Relaxed surfaces of SmPd5As (P4/mmm)

Miller indices refer to the conventional cell with roughly a = 4.1 Å, c = 7.2 Å. A slab's termination, or an adsorbate's site, needn't be the most stable one. Unless it was free, the lattice is the bulk crystal's, which may come from another functional.

A (001) slab (2 As, 10 Pd and 2 Sm atoms), relaxed in RPBE:
14
Lattice="5.9092 0 0 0 5.9092 0 0 0 22.7454" pbc="T T F"
As 2.955 0 8.178
Pd 1.398 1.556 9.228
Pd 4.511 1.556 9.228
Pd 1.398 4.353 9.228
Pd 4.511 4.353 9.228
Pd 2.955 0 11.349
Sm 0 0 11.373
Pd 0 2.955 11.396
Sm 2.955 2.955 11.373
Pd 1.556 1.398 13.517
Pd 4.353 1.398 13.517
Pd 1.556 4.511 13.517
Pd 4.353 4.511 13.517
As 0 2.955 14.568

A (001) slab with O added as an adsorbate (2 As, 1 O, 10 Pd and 2 Sm atoms), relaxed in RPBE with the first 9 atoms held:
15
Lattice="5.9092 0 0 0 5.9092 0 0 0 22.7454" pbc="T T F"
As 2.955 0 6.928
Pd 1.398 1.556 7.978
Pd 4.511 1.556 7.978
Pd 1.398 4.353 7.978
Pd 4.511 4.353 7.978
Sm 0 0 10.123
Pd 2.955 0 10.099
Pd 0 2.955 10.146
Sm 2.955 2.955 10.123
Pd 1.551 1.404 12.27
Pd 4.358 1.404 12.27
Pd 1.551 4.506 12.27
Pd 4.358 4.506 12.27
As 0 2.955 13.36
O 0 2.955 15.023

A (001) slab with O added as an adsorbate (2 As, 1 O, 10 Pd and 2 Sm atoms), relaxed in RPBE with the first 9 atoms held:
15
Lattice="5.9092 0 0 0 5.9092 0 0 0 22.7454" pbc="T T F"
As 2.955 0 6.928
Pd 1.398 1.556 7.978
Pd 4.511 1.556 7.978
Pd 1.398 4.353 7.978
Pd 4.511 4.353 7.978
Sm 0 0 10.123
Pd 2.955 0 10.099
Pd 0 2.955 10.146
Sm 2.955 2.955 10.123
Pd 1.476 1.389 12.278
Pd 4.281 1.36 12.266
Pd 1.476 4.52 12.278
Pd 4.281 4.549 12.266
O 4.652 2.955 13.67
As 0.527 2.955 13.821

A (001) slab with CO added as an adsorbate (2 As, 1 C, 1 O, 10 Pd and 2 Sm atoms), relaxed in RPBE with the first 9 atoms held:
16
Lattice="5.9092 0 0 0 5.9092 0 0 0 22.7454" pbc="T T F"
As 2.955 0 6.928
Pd 1.398 1.556 7.978
Pd 4.511 1.556 7.978
Pd 1.398 4.353 7.978
Pd 4.511 4.353 7.978
Sm 0 0 10.123
Pd 2.955 0 10.099
Pd 0 2.955 10.146
Sm 2.955 2.955 10.123
Pd 1.553 1.401 12.326
Pd 4.355 1.401 12.326
Pd 1.553 4.508 12.326
Pd 4.355 4.508 12.326
C 2.953 0 13.35
As 5.908 2.955 13.444
O 2.953 0 14.547
